Relaxed crystal structures

BaVO3Cl (Pnma), relaxed in r2SCAN+rVV10:
{"group": "Pnma", "cell": {"a": 10.439, "b": 5.253, "c": 7.307}, "sites": [["Ba", "4c", 0.1966, 0.25, 0.0968], ["V", "4c", 0.0432, 0.25, 0.549], ["O", "4c", 0.1455, 0.25, 0.7149], ["O", "8d", 0.0934, -0.0075, 0.4038], ["Cl", "4c", 0.3966, 0.25, 0.4253]]}

CdVO3Cl (Pnma), relaxed in r2SCAN+rVV10:
{"group": "Pnma", "cell": {"a": 10.188, "b": 5.207, "c": 6.707}, "sites": [["Cd", "4c", 0.1261, 0.25, 0.0962], ["V", "4c", 0.0242, 0.25, 0.5787], ["O", "4c", 0.1305, 0.25, 0.7574], ["O", "8d", 0.0864, 0.0117, 0.3795], ["Cl", "4c", 0.3678, 0.25, 0.4533]]}

AcVO4 (Pnma), relaxed in r2SCAN+rVV10:
{"group": "Pnma", "cell": {"a": 8.729, "b": 5.466, "c": 7.085}, "sites": [["Ac", "4c", 0.1829, 0.25, 0.1583], ["V", "4c", 0.0532, 0.25, 0.6858], ["O", "4c", 0.8704, 0.25, 0.6058], ["O", "8d", 0.0765, -0.0034, 0.8237], ["O", "4c", 0.1918, 0.25, 0.519]]}

TlVO2F2 (Cmcm), relaxed in r2SCAN+rVV10:
{"group": "Cmcm", "cell": {"a": 5.843, "b": 7.343, "c": 9.265}, "sites": [["Tl", "4a", 0, 0, 0], ["V", "4c", 0, 0.4742, 0.25], ["F", "8f", 0, 0.3537, 0.0823], ["O", "8g", 0.2751, 1.1039, 0.25]]}

CsVO2Cl2 (Pnma), relaxed in r2SCAN+rVV10:
{"group": "Pnma", "cell": {"a": 10.269, "b": 6.671, "c": 8.406}, "sites": [["Cs", "4c", 0.1263, 0.25, 0.1646], ["V", "4c", 0.0962, 0.25, 0.7011], ["Cl", "4c", 0.9218, 0.25, 0.5455], ["O", "8d", 0.0951, 0.0548, 0.8139], ["Cl", "4c", 0.2748, 0.25, 0.5549]]}
